Relaxed crystal structures

BaLaF5 (C2/c), relaxed in r2SCAN+rVV10:
{"group": "C2/c", "cell": {"a": 4.51, "b": 16.679, "c": 6.042, "beta": 92.43}, "sites": [["Ba", "4e", 0, 0.1775, 0.25], ["La", "4e", 0, 0.4236, 0.25], ["F", "4e", 0, 0.8714, 0.25], ["F", "8f", 0.0092, 0.3104, -0.001], ["F", "8f", 0.2371, 0.4607, 0.6023]]}

BaLaF5 (P21/m), relaxed in r2SCAN+rVV10:
{"group": "P2_1/m", "cell": {"a": 8.566, "b": 4.164, "c": 6.108, "beta": 89.99}, "sites": [["Ba", "2e", 0.3715, 0.25, 0.7566], ["La", "2e", 0.8726, 0.25, 0.7522], ["F", "2e", 0.2455, 0.25, 1.156], ["F", "2e", 0.1047, 0.25, 0.5301], ["F", "2e", 0.622, 0.25, 0.9994], ["F", "2e", 0.6424, 0.25, 0.5224], ["F", "2e", 0.936, 0.25, 0.1337]]}

LaAsP4 (P21/m), relaxed in r2SCAN+rVV10:
{"group": "P2_1/m", "cell": {"a": 5.07, "b": 9.851, "c": 5.589, "beta": 102.97}, "sites": [["La", "2e", 0.0046, 0.25, 0.1451], ["As", "2e", 0.7115, 0.25, 0.5864], ["P", "4f", 0.2952, 0.0282, 0.8971], ["P", "4f", 0.3777, 0.0839, 0.5481]]}

SrLa2Al2O7 (I4/mmm), relaxed in r2SCAN+rVV10:
{"group": "I4/mmm", "cell": {"a": 3.742, "c": 20.517}, "sites": [["Sr", "2a", 0, 0, 0], ["La", "4e", 0, 0, 0.1802], ["Al", "4e", 0, 0, 0.4106], ["O", "2b", 0, 0, 0.5], ["O", "4e", 0, 0, 0.2993], ["O", "8g", 0, 0.5, 0.099]]}

SrLa2Al2O7 (Cmmm), relaxed in r2SCAN+rVV10:
{"group": "Cmmm", "cell": {"a": 20.054, "b": 5.326, "c": 5.319}, "sites": [["La", "2a", 0, 0, 0], ["La", "2c", 0.5, 0, 0.5], ["La", "4g", 0.1813, 0, 0], ["Sr", "4h", 0.3167, 0, 0.5], ["Al", "4g", 0.4052, 0, 0], ["Al", "4h", 0.0962, 0, 0.5], ["O", "2b", 0.5, 0, 0], ["O", "2d", 0, 0, 0.5], ["O", "4g", 0.3027, 0, 0], ["O", "4h", 0.193, 0, 0.5], ["O", "16r", 0.0943, 0.2486, 0.2467]]}
